Relaxed structures: LaPdGa2

Superlattices of LaPdGa2 and LaPdAl2 were built with (001) interfaces. Each has n planes of Ga and then n of Al, and n was varied. Indices refer to the conventional cell of the ordered crystal (Cmcm). Each stands free: its atoms and lattice relaxed, so the two kinds of layer share one in-plane lattice. The two pure crystals are given unstrained, in the same structure.

LaPdAlGa (Amm2), 1 + 1 superlattice, relaxed in PBEsol (VASP):
{"group": "Amm2", "cell": {"a": 4.309, "b": 4.321, "c": 18.016}, "sites": [["Al", "2a", 0, 0, 0.4628], ["Al", "2a", 0, 0, 0.7505], ["Ga", "2b", 0.5, 0, 0.2497], ["Ga", "2b", 0.5, 0, 0.537], ["La", "2a", 0, 0, 0.1085], ["La", "2b", 0.5, 0, 0.8906], ["Pd", "2a", 0, 0, 0.3252], ["Pd", "2b", 0.5, 0, 0.6757]]}

LaPdAlGa (C2/m), 2 + 2 superlattice, relaxed in PBEsol (VASP):
{"group": "C2/m", "cell": {"a": 17.962, "b": 4.333, "c": 8.631, "beta": 90.07}, "sites": [["Al", "4i", 0.0395, 0.5, 0.3736], ["Al", "4i", 0.2485, 0, 0.3767], ["Ga", "4i", 0.0352, 0.5, 0.8755], ["Ga", "4i", 0.2497, 0.5, 0.1288], ["La", "4i", 0.1075, 0, 0.6345], ["La", "4i", 0.1094, 0, 0.1144], ["Pd", "4i", 0.1757, 0.5, 0.3775], ["Pd", "4i", 0.1759, 0.5, 0.874]]}

LaPdAl2 (Cmcm), relaxed in PBEsol (VASP):
{"group": "Cmcm", "cell": {"a": 4.3, "b": 18.139, "c": 4.369}, "sites": [["Al", "4c", 0, 0.2501, 0.25], ["Al", "4c", 0, 0.461, 0.75], ["La", "4c", 0, 0.1091, 0.75], ["Pd", "4c", 0, 0.3236, 0.75]]}
